Relaxed structures from a DFT study of Si at the coincidence interface of Cu(111) with N-terminated WC-type TaN(0001)

They can include metastable forms and reference structures, such as a clean host or a free molecule. Learned potentials proposed many of the starting structures, and made any amorphous part.

A slab (Cu83N36SiTa27), relaxed in r2SCAN with the first 30 atoms held:
147
Lattice="7.5849 4.3791 0 -7.5849 4.3791 0 0 0 35.15" pbc="T T F"
Ta 0.838 1.462 13.418
Ta -1.683 2.925 13.418
Ta 3.374 2.925 13.418
Ta -4.218 4.389 13.418
Ta 0.839 4.39 13.418
Ta 5.895 4.39 13.418
Ta -1.69 5.841 13.418
Ta 3.366 5.841 13.418
Ta 0.846 7.304 13.418
N -3.373 2.926 14.565
N 1.684 2.925 14.565
N -0.845 7.305 14.565
N -0.845 1.466 14.683
N -5.901 4.385 14.675
N -0.845 4.385 14.675
N 4.212 4.385 14.675
N -3.373 5.845 14.683
N 1.684 5.845 14.683
Cu 0.448 0.782 16.236
Cu -0.899 2.927 16.236
Cu 4.157 2.927 16.236
Cu -4.612 5.067 16.236
Cu 0.445 5.067 16.236
Cu 5.502 5.067 16.236
Cu -2.08 5.161 16.236
Cu 2.977 5.161 16.236
Cu 1.629 7.306 16.236
Cu -3.373 2.926 16.441
Cu 1.684 2.925 16.441
Cu -0.845 7.305 16.441
N -0.844 1.464 6.499
N -3.372 2.924 6.499
N 1.685 2.924 6.499
N -5.9 4.383 6.499
N -0.844 4.383 6.499
N 4.213 4.383 6.499
N -3.372 5.843 6.499
N 1.685 5.843 6.499
N -0.844 7.303 6.499
Ta 0.84 1.466 7.542
Ta -1.688 2.926 7.542
Ta 3.369 2.926 7.542
Ta -4.216 4.386 7.542
Ta 0.84 4.386 7.542
Ta 5.897 4.386 7.542
Ta -1.688 5.846 7.542
Ta 3.368 5.846 7.542
Ta 0.84 7.306 7.542
N -0.845 1.466 9.105
N -3.373 2.926 9.106
N 1.683 2.926 9.106
N -5.901 4.386 9.106
N -0.845 4.385 9.105
N 4.212 4.386 9.105
N -3.373 5.845 9.105
N 1.683 5.845 9.105
N -0.845 7.305 9.106
Ta 0.841 1.466 10.511
Ta -1.688 2.925 10.511
Ta 3.369 2.925 10.511
Ta -4.216 4.385 10.511
Ta 0.841 4.385 10.511
Ta 5.897 4.385 10.511
Ta -1.687 5.845 10.511
Ta 3.369 5.845 10.511
Ta 0.841 7.305 10.511
N -0.845 1.466 11.932
N -3.373 2.925 11.926
N 1.684 2.925 11.926
N -5.901 4.385 11.931
N -0.844 4.385 11.931
N 4.212 4.385 11.931
N -3.373 5.845 11.932
N 1.683 5.845 11.932
N -0.845 7.305 11.926
Cu -5.901 4.383 18.297
Cu -0.846 4.386 18.297
Cu 4.213 4.386 18.298
Cu -2.102 2.176 18.364
Cu 0.399 2.201 18.365
Cu 2.954 2.175 18.365
Cu -3.359 4.401 18.363
Cu 1.699 4.402 18.364
Cu 6.756 4.402 18.364
Cu -2.131 6.58 18.363
Cu 0.425 6.554 18.363
Cu 2.927 6.579 18.363
Cu -0.845 1.467 20.431
Cu 1.681 1.456 20.405
Cu -4.641 3.658 20.409
Cu -2.104 3.659 20.409
Cu 0.413 3.663 20.405
Cu 2.958 3.659 20.405
Cu 5.475 3.662 20.409
Cu -3.373 5.846 20.431
Cu -0.85 5.84 20.409
Cu 1.683 5.846 20.431
Cu 4.212 5.84 20.409
Cu 0.426 8.033 20.409
Cu 0.425 0.735 22.478
Cu -3.368 2.928 22.477
Cu -0.843 2.933 22.478
Cu 1.689 2.929 22.455
Cu 4.22 2.933 22.478
Cu -4.635 5.113 22.479
Cu -2.106 5.119 22.487
Cu 0.418 5.119 22.478
Cu 2.956 5.119 22.479
Cu 5.481 5.119 22.487
Cu -0.84 7.308 22.477
Cu 1.688 7.307 22.486
Cu 0.417 2.195 24.523
Cu 2.949 2.194 24.523
Cu 1.683 4.388 24.523
Cu -2.112 2.199 24.551
Cu -5.903 4.384 24.55
Cu -3.375 4.383 24.551
Cu -0.847 4.386 24.55
Cu 4.213 4.386 24.55
Cu 6.741 4.382 24.551
Cu -2.107 6.577 24.551
Cu 0.416 6.575 24.551
Cu 2.95 6.576 24.551
Cu -0.849 1.465 26.597
Cu 1.686 1.481 26.589
Cu -4.635 3.665 26.618
Cu -2.099 3.652 26.618
Cu 0.433 3.651 26.59
Cu 2.938 3.65 26.587
Cu 5.469 3.653 26.617
Cu -3.366 5.843 26.597
Cu -0.836 5.843 26.619
Cu 4.205 5.842 26.617
Cu 1.684 5.854 26.598
Cu 0.421 8.046 26.618
Cu -2.109 5.119 28.644
Cu 5.48 5.119 28.644
Cu 1.685 7.305 28.644
Cu 0.436 0.764 28.665
Cu -3.372 2.928 28.65
Cu -0.813 2.928 28.665
Si 1.686 2.928 28.667
Cu 4.184 2.926 28.664
Cu -4.649 5.144 28.666
Cu 0.437 5.092 28.667
Cu 2.933 5.092 28.664
Cu -0.842 7.307 28.65
